Relaxed structures: P63/mmc AuSn(10-11) on P4132 Mo3Al2C(100)

5 cells of AuSn(10-11) on 3 of Mo3Al2C(100), with [2-1-1-3] along [010]; the film is strained by −0.1% and −3.5% in the plane and +2.7% along its normal. The learned potential PET-MAD placed the film on the substrate, for up to three pairs of terminations. DFT then relaxed up to 6 Å on each side of the interface, with the rest of the substrate held and the rest of the film rigid, and the same atoms of each slab alone.

The interface (42 Al, 40 Au, 21 C, 63 Mo and 40 Sn atoms), relaxed in r2SCAN+rVV10:
206
Lattice="6.8465 0 0 0 20.5394 0 0 0 38.4" pbc="T T F"
Al 5.692 1.255 7.458
Mo 3.247 2.55 7.494
Al 5.692 8.102 7.458
Mo 3.247 9.397 7.494
Al 5.692 14.948 7.458
Mo 3.247 16.243 7.494
C 4.316 4.152 7.794
C 4.316 10.998 7.794
C 4.316 17.845 7.794
Al 0.597 3.223 8.052
Al 0.597 10.07 8.052
Al 0.597 16.916 8.052
Mo 1.369 0.498 8.18
Mo 1.369 7.345 8.18
Mo 1.369 14.191 8.18
Mo 5.711 5.453 8.41
Mo 5.711 12.3 8.41
Mo 5.711 19.146 8.41
Mo 2.709 4.857 8.999
Mo 2.709 11.704 8.999
Mo 2.709 18.55 8.999
Al 3.886 0.49 9.109
Al 3.886 7.337 9.109
Al 3.886 14.183 9.109
C 0.84 5.828 9.338
C 0.84 12.675 9.338
C 0.84 19.521 9.338
Mo 4.859 3.079 9.644
Mo 4.859 9.926 9.644
Mo 4.859 16.773 9.644
Al 2.159 2.248 9.961
Al 2.159 9.094 9.961
Al 2.159 15.941 9.961
Mo 6.521 0.754 10.122
Mo 6.521 7.6 10.122
Mo 6.521 14.447 10.122
Mo 0.316 4.384 10.706
Mo 0.316 11.23 10.706
Mo 0.316 18.077 10.706
Al 4.653 5.633 10.847
Al 4.653 12.48 10.847
Al 4.653 19.326 10.847
C 6.094 2.552 11.216
Mo 2.025 6.55 11.236
C 6.094 9.398 11.216
Mo 2.025 13.397 11.236
C 6.094 16.245 11.216
Mo 2.025 20.243 11.236
Al 2.97 3.92 11.641
Al 2.97 10.767 11.641
Al 2.97 17.613 11.641
Mo 4.305 1.396 11.81
Mo 4.305 8.243 11.81
Mo 4.305 15.089 11.81
Mo 0.875 2.062 12.423
Mo 0.875 8.909 12.423
Mo 0.875 15.755 12.423
Al 6.389 6.389 12.541
Al 6.389 13.236 12.541
Al 6.389 20.082 12.541
C 2.567 0.856 12.939
Mo 5.467 3.755 12.939
C 2.567 7.702 12.939
Mo 5.467 10.602 12.939
C 2.567 14.549 12.939
Mo 5.467 17.448 12.939
Al 1.249 11.537 13.35
Al 1.244 18.377 13.329
Al 1.253 4.689 13.354
Mo 3.798 6.044 13.502
Mo 3.787 12.904 13.486
Mo 3.798 19.749 13.491
Mo 3.115 2.578 14.107
Mo 3.066 9.395 14.139
Mo 3.102 16.253 14.113
Al 5.672 1.258 14.278
Al 5.628 8.072 14.291
Al 5.634 14.953 14.27
C 4.24 11.187 14.61
C 4.259 18.068 14.643
Mo 1.465 0.314 14.696
C 4.268 4.376 14.656
Mo 1.429 7.162 14.73
Mo 1.428 13.995 14.686
Al 0.494 9.788 15.04
Al 0.524 16.614 15.037
Al 0.536 2.962 15.068
Mo 6.119 5.447 15.242
Mo 6.009 12.343 15.199
Mo 6.124 19.133 15.16
Mo 2.483 4.817 15.819
Mo 2.537 11.656 15.844
Mo 2.467 18.463 15.76
Al 4.034 0.414 16.003
Al 3.926 7.304 16.032
Al 3.923 14.19 15.968
Mo 4.883 3.139 16.199
Mo 4.824 9.94 16.167
Mo 4.871 16.872 16.215
C 0.786 12.822 16.451
C 0.735 19.655 16.512
C 0.8 5.975 16.588
Al 2.316 2.184 16.712
Al 2.19 9.024 16.817
Al 2.23 15.856 16.806
Mo 6.688 1.034 16.894
Mo 6.601 7.867 16.923
Mo 6.566 14.634 16.919
Mo 0.252 10.931 17.445
Mo 0.38 17.685 17.497
Mo 0.402 3.988 17.618
Al 4.782 12.534 17.71
Al 5.001 5.8 17.837
Mo 2.191 20.248 17.791
Mo 2.057 13.417 17.942
Al 5.228 19.491 17.886
C 5.821 2.593 18.035
C 5.816 9.445 18.017
Mo 2.071 6.575 18.101
C 5.831 16.394 18.077
Al 3.165 17.747 18.281
Al 3.071 3.982 18.381
Al 2.907 10.829 18.448
Mo 4.25 1.451 18.533
Mo 4.372 15.123 18.524
Mo 4.157 8.362 18.588
Sn 1.369 1.812 19.413
Au 1.886 15.961 19.561
Au 6.598 7.293 19.696
Au 5.281 4.047 19.816
Sn 5.386 10.678 19.869
Sn 6.703 14.141 19.858
Sn 0.739 18.683 20.012
Au 3.841 19.435 20.077
Au 1.221 11.605 20.156
Sn 1.017 4.929 20.382
Sn 1.931 8.855 20.4
Sn 3.845 6.183 20.587
Sn 3.402 13.392 20.569
Sn 4.583 16.848 20.724
Sn 5.799 0.785 20.808
Au 3.388 2.545 21.16
Au 4.845 8.586 21.574
Au 0.353 16.442 21.774
Au 1.805 20.502 21.787
Au 5.9 12.401 21.924
Sn 5.285 3.393 23.066
Sn 1.359 11.495 23.126
Sn 2.6 15.742 23.127
Sn 4.083 19.783 23.142
Au 0.922 4.819 23.179
Sn 6.786 7.502 23.167
Au 2.408 8.844 23.251
Au 3.648 13.123 23.341
Au 6.521 0.821 23.468
Au 5.098 17.14 23.452
Sn 1.999 2.347 23.565
Sn 3.241 6.256 23.61
Sn 4.651 10.465 23.675
Sn 6.069 14.568 23.699
Sn 0.57 18.703 23.68
Au 4.281 1.478 24.957
Au 5.65 5.586 24.957
Au 0.173 9.694 24.957
Au 1.542 13.802 24.957
Au 2.912 17.91 24.957
Sn 6.588 0.71 26.314
Sn 1.111 4.817 26.314
Sn 2.48 8.925 26.314
Sn 3.85 13.033 26.314
Sn 5.219 17.141 26.314
Au 2.126 2.194 26.557
Au 3.495 6.301 26.557
Au 4.864 10.409 26.557
Au 6.234 14.517 26.557
Au 0.756 18.625 26.557
Sn 4.503 3.684 26.763
Sn 5.872 7.792 26.763
Sn 0.395 11.899 26.763
Sn 1.764 16.007 26.763
Sn 3.133 20.115 26.763
Au 6.794 2.925 28.151
Au 1.317 7.033 28.151
Au 2.686 11.14 28.151
Au 4.055 15.248 28.151
Au 5.425 19.356 28.151
Sn 2.28 2.142 29.449
Sn 3.65 6.25 29.449
Sn 5.019 10.358 29.449
Sn 6.388 14.466 29.449
Sn 0.911 18.574 29.449
Au 4.626 3.64 29.728
Au 5.996 7.748 29.728
Au 0.518 11.856 29.728
Au 1.888 15.964 29.728
Au 3.257 20.072 29.728
Sn 5.497 1.068 30.07
Sn 0.02 5.176 30.07
Sn 1.389 9.284 30.07
Sn 2.758 13.392 30.07
Sn 4.128 17.5 30.07
Au 0.958 0.306 31.013
Au 2.327 4.414 31.013
Au 3.696 8.522 31.013
Au 5.066 12.63 31.013
Au 6.435 16.738 31.013

The strained slab of P63/mmc AuSn(10-11) alone (40 Au and 40 Sn atoms), relaxed in r2SCAN+rVV10:
80
Lattice="6.8465 0 0 0 20.5394 0 0 0 25.6" pbc="T T F"
Sn 3.048 1.788 7.243
Sn 4.415 5.896 7.243
Sn 5.779 10.004 7.244
Sn 0.301 14.114 7.244
Sn 1.675 18.221 7.243
Au 5.53 3.252 7.631
Au 0.052 7.362 7.63
Au 1.417 11.467 7.629
Au 2.787 15.572 7.629
Au 4.159 19.68 7.63
Sn 6.33 0.702 7.765
Sn 0.854 4.813 7.764
Sn 2.224 8.919 7.763
Sn 3.59 13.024 7.764
Sn 4.958 17.13 7.765
Au 3.163 4.044 8.993
Au 4.531 8.15 8.995
Au 5.9 12.261 8.995
Au 0.424 16.371 8.994
Au 1.794 20.478 8.993
Sn 5.41 3.298 10.475
Sn 6.78 7.405 10.474
Sn 1.302 11.514 10.474
Sn 2.671 15.622 10.474
Sn 4.04 19.73 10.474
Au 6.412 0.68 10.657
Au 0.935 4.788 10.657
Au 2.303 8.896 10.656
Au 3.673 13.004 10.656
Au 5.042 17.112 10.657
Sn 1.962 2.181 10.803
Sn 3.331 6.288 10.804
Sn 4.701 10.396 10.803
Sn 6.071 14.505 10.802
Sn 0.593 18.613 10.803
Au 4.234 1.428 12.271
Au 5.603 5.536 12.271
Au 0.126 9.644 12.271
Au 1.496 13.752 12.271
Au 2.865 17.86 12.271
Sn 6.541 0.659 13.628
Sn 1.064 4.767 13.628
Sn 2.434 8.875 13.628
Sn 3.803 12.983 13.628
Sn 5.172 17.091 13.628
Au 2.079 2.143 13.871
Au 3.448 6.251 13.871
Au 4.818 10.359 13.871
Au 6.187 14.467 13.871
Au 0.71 18.575 13.871
Sn 4.456 3.634 14.077
Sn 5.825 7.741 14.077
Sn 0.348 11.849 14.077
Sn 1.717 15.957 14.077
Sn 3.087 20.065 14.077
Au 6.747 2.875 15.465
Au 1.27 6.982 15.465
Au 2.639 11.09 15.465
Au 4.009 15.198 15.465
Au 5.378 19.306 15.465
Sn 2.234 2.092 16.762
Sn 3.603 6.2 16.762
Sn 4.972 10.308 16.762
Sn 6.342 14.416 16.762
Sn 0.864 18.524 16.762
Au 4.58 3.59 17.041
Au 5.949 7.698 17.041
Au 0.472 11.806 17.041
Au 1.841 15.914 17.041
Au 3.21 20.022 17.041
Sn 5.45 1.018 17.384
Sn 6.82 5.126 17.384
Sn 1.342 9.234 17.384
Sn 2.712 13.341 17.384
Sn 4.081 17.449 17.384
Au 0.911 0.256 18.327
Au 2.28 4.364 18.327
Au 3.65 8.472 18.327
Au 5.019 12.58 18.327
Au 6.388 16.688 18.327

The interface (42 Al, 40 Au, 21 C, 63 Mo and 40 Sn atoms), relaxed in r2SCAN+rVV10:
206
Lattice="6.8465 0 0 0 20.5394 0 0 0 38.4" pbc="T T F"
Al 5.692 1.255 7.542
Al 5.692 8.102 7.542
Al 5.692 14.948 7.542
Mo 3.247 2.55 7.578
Mo 3.247 9.397 7.578
Mo 3.247 16.243 7.578
C 4.316 4.152 7.878
C 4.316 10.998 7.878
C 4.316 17.845 7.878
Al 0.597 3.223 8.136
Al 0.597 10.07 8.136
Al 0.597 16.916 8.136
Mo 1.369 0.498 8.264
Mo 1.369 7.345 8.264
Mo 1.369 14.191 8.264
Mo 5.711 5.453 8.494
Mo 5.711 12.3 8.494
Mo 5.711 19.146 8.494
Mo 2.709 4.857 9.083
Mo 2.709 11.704 9.083
Mo 2.709 18.55 9.083
Al 3.886 0.49 9.193
Al 3.886 7.337 9.193
Al 3.886 14.183 9.193
C 0.84 5.828 9.422
C 0.84 12.675 9.422
C 0.84 19.521 9.422
Mo 4.859 3.079 9.728
Mo 4.859 9.926 9.728
Mo 4.859 16.773 9.728
Al 2.159 2.248 10.045
Al 2.159 9.094 10.045
Al 2.159 15.941 10.045
Mo 6.521 0.754 10.206
Mo 6.521 7.6 10.206
Mo 6.521 14.447 10.206
Mo 0.316 4.384 10.79
Mo 0.316 11.23 10.79
Mo 0.316 18.077 10.79
Al 4.653 5.633 10.931
Al 4.653 12.48 10.931
Al 4.653 19.326 10.931
C 6.094 2.552 11.3
Mo 2.025 6.55 11.32
C 6.094 9.398 11.3
Mo 2.025 13.397 11.32
C 6.094 16.245 11.3
Mo 2.025 20.243 11.32
Al 2.97 3.92 11.725
Al 2.97 10.767 11.725
Al 2.97 17.613 11.725
Mo 4.305 1.396 11.894
Mo 4.305 8.243 11.894
Mo 4.305 15.089 11.894
Mo 0.875 2.062 12.507
Mo 0.875 8.909 12.507
Mo 0.875 15.755 12.507
Al 6.389 6.389 12.625
Al 6.389 13.236 12.625
Al 6.389 20.082 12.625
C 2.567 0.856 13.023
Mo 5.467 3.755 13.023
C 2.567 7.702 13.023
Mo 5.467 10.602 13.023
C 2.567 14.549 13.023
Mo 5.467 17.448 13.023
Al 1.242 4.68 13.431
Al 1.252 11.538 13.44
Al 1.263 18.392 13.436
Mo 3.772 6.029 13.572
Mo 3.786 12.897 13.574
Mo 3.803 19.76 13.584
Mo 3.096 2.556 14.221
Mo 3.069 9.42 14.212
Mo 3.101 16.263 14.205
Al 5.653 1.249 14.372
Al 5.644 8.087 14.357
Al 5.656 14.955 14.351
C 4.256 4.337 14.729
C 4.249 11.188 14.701
C 4.267 18.051 14.709
Mo 1.434 0.312 14.801
Mo 1.447 7.16 14.792
Mo 1.452 14.001 14.788
Al 0.509 9.781 15.137
Al 0.537 16.634 15.137
Al 0.509 2.945 15.157
Mo 6.058 5.46 15.26
Mo 6.031 12.318 15.281
Mo 6.093 19.159 15.276
Mo 2.491 4.79 15.887
Mo 2.549 18.497 15.927
Mo 2.555 11.65 15.952
Al 3.965 0.477 16.085
Al 3.93 7.338 16.052
Al 3.962 14.195 16.056
Mo 4.826 3.141 16.348
Mo 4.834 9.938 16.267
Mo 4.9 16.866 16.297
C 0.783 5.945 16.534
C 0.791 12.809 16.535
C 0.781 19.663 16.608
Al 2.249 2.229 16.872
Al 2.193 9.027 16.914
Al 2.252 15.894 16.901
Mo 6.598 7.806 17.004
Mo 6.586 14.668 16.964
Mo 6.686 1.036 17.061
Mo 0.276 4.054 17.634
Mo 0.282 10.891 17.573
Mo 0.422 17.755 17.596
Al 4.767 5.65 17.772
Al 4.846 12.505 17.814
Al 5.077 19.492 17.85
Mo 2.132 6.595 17.939
Mo 2.151 13.496 17.907
Mo 2.174 20.274 17.965
C 5.791 9.403 18.096
C 5.888 16.389 18.139
C 5.811 2.615 18.192
Al 3.16 17.659 18.523
Mo 4.202 1.512 18.63
Al 2.875 4.008 18.645
Mo 4.188 8.234 18.607
Al 2.917 10.795 18.572
Mo 4.388 15.126 18.624
Au 1.29 1.981 19.431
Au 6.516 6.373 19.445
Sn 0.035 13.804 19.654
Au 5.383 10.477 19.965
Au 3.584 12.857 20.211
Au 1.385 18.449 20.188
Au 4.13 19.506 20.193
Au 1.131 11.337 20.338
Sn 5.778 17.361 20.309
Sn 2.446 15.53 20.504
Au 2.128 6.971 20.709
Sn 5.802 1.244 20.901
Sn 4.413 5.515 20.928
Sn 0.816 4.373 21.027
Au 3.347 2.98 21.076
Sn 3.055 9.486 21.149
Sn 2.102 0.325 21.438
Sn 6.535 8.421 21.371
Au 5.219 14.988 21.473
Sn 5.593 12.222 22.04
Au 6.481 19.525 22.355
Au 0.886 16.259 22.54
Au 5.522 3.398 22.697
Au 2.638 11.799 22.689
Au 3.978 7.515 22.9
Sn 3.077 2.801 23.982
Sn 1.618 6.865 24.029
Sn 4.363 19.2 24.016
Sn 5.664 15.195 24.149
Au 2 0.209 24.228
Au 6.213 8.482 24.17
Sn 0.429 11.111 24.156
Sn 2.14 14.142 24.249
Au 3.236 16.648 24.244
Au 0.699 4.251 24.288
Sn 0.94 18.221 24.507
Sn 6.527 1.601 24.577
Sn 5.214 5.739 24.622
Sn 3.806 9.866 24.628
Au 4.5 12.592 24.594
Au 4.155 0.931 25.893
Au 2.785 5.039 25.893
Au 1.416 9.147 25.893
Au 0.047 13.255 25.893
Au 5.524 17.363 25.893
Sn 1.871 0.167 27.306
Sn 0.502 4.275 27.306
Sn 5.979 8.383 27.306
Sn 4.61 12.491 27.306
Sn 3.241 16.599 27.306
Au 6.321 1.651 27.513
Au 4.952 5.759 27.513
Au 3.582 9.867 27.513
Au 2.213 13.975 27.513
Au 0.844 18.083 27.513
Sn 3.952 3.145 27.692
Sn 2.583 7.253 27.692
Sn 1.214 11.361 27.692
Sn 6.691 15.468 27.692
Sn 5.322 19.576 27.692
Au 1.678 2.383 29.109
Au 0.308 6.491 29.109
Au 5.786 10.599 29.109
Au 4.416 14.707 29.109
Au 3.047 18.815 29.109
Sn 6.253 1.61 30.498
Au 4.051 3.157 30.542
Sn 4.883 5.718 30.498
Au 2.682 7.265 30.542
Sn 3.514 9.826 30.498
Au 1.312 11.373 30.542
Sn 2.145 13.934 30.498
Au 6.79 15.481 30.542
Sn 0.776 18.041 30.498
Au 5.42 19.589 30.542
Sn 2.944 0.513 30.891
Sn 1.575 4.621 30.891
Sn 0.206 8.729 30.891
Sn 5.683 12.837 30.891
Sn 4.313 16.945 30.891

The strained slab of P63/mmc AuSn(10-11) alone (40 Au and 40 Sn atoms), relaxed in r2SCAN+rVV10:
80
Lattice="6.8465 0 0 0 20.5394 0 0 0 25.6" pbc="T T F"
Sn 6.613 12.986 6.937
Au 0.746 2.048 7.746
Au 6.27 6.258 7.736
Au 5.124 10.697 7.713
Au 2.144 18.287 7.803
Sn 6.607 17.517 8.433
Sn 5.286 1.099 8.451
Sn 3.966 5.304 8.453
Sn 2.929 9.403 8.487
Au 0.767 11.103 8.753
Au 1.626 13.838 8.839
Au 3.123 2.716 8.932
Au 1.79 6.955 8.889
Sn 4.123 12.902 8.853
Au 5.869 14.919 8.927
Au 4.447 19.044 8.972
Sn 6.299 8.628 9.11
Sn 2.117 0.128 9.167
Sn 0.802 4.355 9.205
Sn 3.457 16.281 9.16
Au 5.253 3.624 10.436
Au 6.59 19.995 10.443
Au 3.995 7.582 10.471
Au 1.034 16.005 10.544
Au 2.649 11.461 10.652
Sn 2.997 2.746 11.831
Sn 1.683 6.83 11.818
Sn 0.235 10.941 11.768
Sn 5.664 15.07 11.842
Sn 4.321 19.159 11.852
Au 6.184 8.323 12.008
Au 4.765 12.479 12.013
Au 1.95 0.171 12.078
Au 0.617 4.226 12.082
Au 3.312 16.567 12.068
Sn 6.392 1.666 12.223
Sn 5.114 5.769 12.316
Sn 2.332 13.928 12.262
Sn 0.926 18.143 12.288
Sn 3.834 9.772 12.409
Au 4.143 0.869 13.656
Au 2.774 4.977 13.656
Au 1.404 9.085 13.656
Au 0.035 13.193 13.656
Au 5.512 17.3 13.656
Sn 1.86 0.105 15.069
Sn 0.49 4.213 15.069
Sn 5.968 8.321 15.069
Sn 4.598 12.428 15.069
Sn 3.229 16.536 15.069
Au 6.309 1.589 15.277
Au 4.94 5.697 15.277
Au 3.571 9.805 15.277
Au 2.201 13.913 15.277
Au 0.832 18.02 15.277
Sn 3.941 3.082 15.455
Sn 2.572 7.19 15.455
Sn 1.202 11.298 15.455
Sn 6.68 15.406 15.455
Sn 5.31 19.514 15.455
Au 1.666 2.321 16.872
Au 0.297 6.428 16.872
Au 5.774 10.536 16.872
Au 4.405 14.644 16.872
Au 3.035 18.752 16.872
Sn 6.241 1.547 18.261
Au 4.04 3.094 18.305
Sn 4.872 5.655 18.261
Au 2.67 7.202 18.305
Sn 3.503 9.763 18.261
Au 1.301 11.31 18.305
Sn 2.133 13.871 18.261
Au 6.778 15.418 18.305
Sn 0.764 17.979 18.261
Au 5.409 19.526 18.305
Sn 2.933 0.45 18.655
Sn 1.563 4.558 18.655
Sn 0.194 8.666 18.655
Sn 5.671 12.774 18.655
Sn 4.302 16.882 18.655

The interface (42 Al, 40 Au, 21 C, 63 Mo and 40 Sn atoms), relaxed in r2SCAN+rVV10:
206
Lattice="6.8465 0 0 0 20.5394 0 0 0 38.4" pbc="T T F"
Al 2.289 1.861 7.295
Al 2.289 8.708 7.295
Al 2.289 15.554 7.295
Mo 6.739 0.859 7.638
Mo 6.739 7.706 7.638
Mo 6.739 14.552 7.638
Al 4.651 5.839 7.986
Al 4.651 12.685 7.986
Al 4.651 19.532 7.986
Mo 0.247 4.286 8.131
Mo 0.247 11.133 8.131
Mo 0.247 17.979 8.131
C 5.948 2.663 8.398
C 5.948 9.51 8.398
C 5.948 16.356 8.398
Al 2.976 3.885 8.786
Mo 1.985 6.47 8.779
Al 2.976 10.732 8.786
Mo 1.985 13.317 8.779
Al 2.976 17.578 8.786
Mo 1.985 20.163 8.779
Mo 4.394 1.456 9.106
Mo 4.394 8.302 9.106
Mo 4.394 15.149 9.106
Mo 0.742 2.014 9.776
Mo 0.742 8.86 9.776
Mo 0.742 15.707 9.776
Al 6.348 6.327 9.876
Al 6.348 13.174 9.876
Al 6.348 20.02 9.876
C 2.567 0.933 10.22
C 2.567 7.78 10.22
C 2.567 14.626 10.22
Mo 5.465 3.733 10.255
Mo 5.465 10.579 10.255
Mo 5.465 17.426 10.255
Al 1.282 4.637 10.647
Al 1.282 11.483 10.647
Al 1.282 18.33 10.647
Mo 3.78 6.05 10.812
Mo 3.78 12.896 10.812
Mo 3.78 19.743 10.812
Mo 3.1 2.554 11.427
Mo 3.1 9.4 11.427
Mo 3.1 16.247 11.427
Al 5.604 1.244 11.58
Al 5.604 8.091 11.58
Al 5.604 14.937 11.58
C 4.258 4.28 11.937
C 4.258 11.127 11.937
C 4.258 17.973 11.937
Mo 1.384 0.321 11.959
Mo 1.384 7.167 11.959
Mo 1.384 14.014 11.959
Al 0.454 2.965 12.373
Al 0.454 9.811 12.373
Al 0.454 16.658 12.373
Mo 5.954 5.47 12.518
Mo 5.954 12.317 12.518
Mo 5.954 19.163 12.518
Mo 2.567 4.803 13.136
Mo 2.567 11.649 13.136
Mo 2.567 18.496 13.136
Al 3.881 0.457 13.262
Al 3.881 7.304 13.262
Al 3.881 14.15 13.262
Mo 4.796 3.109 13.708
C 0.868 6.004 13.653
Mo 4.802 9.98 13.718
C 0.895 12.829 13.658
Mo 4.804 16.833 13.711
C 0.924 19.727 13.656
Al 2.186 2.186 14.085
Al 2.18 9.019 14.088
Al 2.198 15.885 14.061
Mo 6.49 0.766 14.236
Mo 6.485 7.654 14.238
Mo 6.514 14.451 14.22
Mo 0.328 4.302 14.823
Mo 0.351 18.065 14.844
Mo 0.348 11.199 14.924
Al 4.607 5.592 14.999
Al 4.665 12.474 15.026
Al 4.648 19.329 15.001
C 6.111 16.257 15.245
C 6.06 2.506 15.31
Mo 1.994 6.522 15.402
C 6.015 9.424 15.364
Mo 2.036 13.445 15.386
Mo 2.017 20.275 15.464
Al 2.87 3.925 15.821
Al 2.901 10.761 15.803
Al 2.887 17.653 15.772
Mo 4.253 1.393 15.941
Mo 4.264 8.187 15.906
Mo 4.333 15.126 15.864
Mo 0.894 15.799 16.522
Mo 0.888 2.041 16.555
Mo 0.851 8.877 16.553
Al 6.32 6.323 16.684
Al 6.423 13.196 16.739
Mo 5.352 17.469 16.827
Al 6.364 20.056 16.751
Mo 5.363 3.728 16.879
Mo 5.308 10.567 16.974
C 2.622 14.721 17.048
C 2.575 7.641 17.078
C 2.644 0.937 17.223
Al 1.133 4.492 17.643
Mo 3.704 12.966 17.632
Al 1.146 18.215 17.611
Mo 3.721 19.603 17.607
Mo 3.607 5.807 17.749
Al 1.307 11.4 17.774
C 3.413 11.056 17.894
Mo 3.209 16.464 18.214
Mo 3.157 2.789 18.299
Al 5.64 1.335 18.427
Al 5.634 8.213 18.365
Mo 3.128 9.136 18.37
Al 5.878 15.191 18.38
Mo 1.22 6.992 18.51
Mo 1.519 14.012 18.65
Mo 1.344 0.177 18.655
C 4.686 4.247 18.725
C 4.496 18.037 18.669
Au 6.004 12.525 19.224
Au 0.615 9.61 19.597
Sn 5.914 5.826 19.904
Sn 2.473 18.596 20.092
Au 3.88 0.627 20.205
Sn 0.941 2.365 20.162
Au 2.106 4.924 20.193
Sn 4.776 10.332 20.28
Sn 3.818 14.422 20.277
Sn 6.074 19.559 20.347
Au 5.333 16.893 20.357
Sn 3.204 7.433 20.615
Sn 1.594 11.964 20.722
Sn 0.74 15.516 20.788
Sn 4.34 3.287 20.876
Au 5.865 8.142 21.713
Au 1.537 0.157 21.822
Au 0.009 4.146 21.979
Au 4.361 12.413 21.992
Au 2.96 16.733 22.012
Sn 2.375 4.987 23.224
Sn 3.839 0.785 23.274
Sn 1.044 9.005 23.276
Sn 6.577 13.125 23.339
Sn 5.295 17.274 23.309
Au 3.469 7.623 23.39
Au 2.097 11.64 23.482
Au 6.248 19.885 23.466
Au 0.82 15.698 23.554
Au 4.816 3.521 23.672
Sn 0.345 1.923 23.814
Sn 5.834 6.147 23.791
Sn 4.469 10.159 23.807
Sn 3.163 14.246 23.803
Sn 1.714 18.425 23.841
Au 2.7 2.708 25.125
Au 1.331 6.816 25.125
Au 6.808 10.923 25.125
Au 5.439 15.031 25.125
Au 4.069 19.139 25.125
Sn 5.007 3.476 26.482
Sn 3.638 7.584 26.482
Sn 2.269 11.692 26.482
Sn 0.899 15.8 26.482
Sn 6.377 19.908 26.482
Au 0.545 1.992 26.725
Au 6.022 6.1 26.725
Au 4.653 10.208 26.725
Au 3.283 14.316 26.725
Au 1.914 18.424 26.725
Sn 2.922 0.502 26.931
Sn 1.553 4.61 26.931
Sn 0.183 8.718 26.931
Sn 5.66 12.826 26.931
Sn 4.291 16.934 26.931
Au 5.213 1.261 28.319
Au 3.844 5.369 28.319
Au 2.474 9.477 28.319
Au 1.105 13.585 28.319
Au 6.582 17.693 28.319
Sn 0.699 2.044 29.616
Sn 6.177 6.152 29.616
Sn 4.807 10.259 29.616
Sn 3.438 14.367 29.616
Sn 2.069 18.475 29.616
Au 3.045 0.545 29.895
Au 1.676 4.653 29.895
Au 0.307 8.761 29.895
Au 5.784 12.869 29.895
Au 4.415 16.977 29.895
Sn 3.916 3.118 30.238
Sn 2.547 7.226 30.238
Sn 1.177 11.334 30.238
Sn 6.655 15.441 30.238
Sn 5.285 19.549 30.238
Au 6.223 3.879 31.181
Au 4.854 7.987 31.181
Au 3.485 12.095 31.181
Au 2.115 16.203 31.181
Au 0.746 20.311 31.181
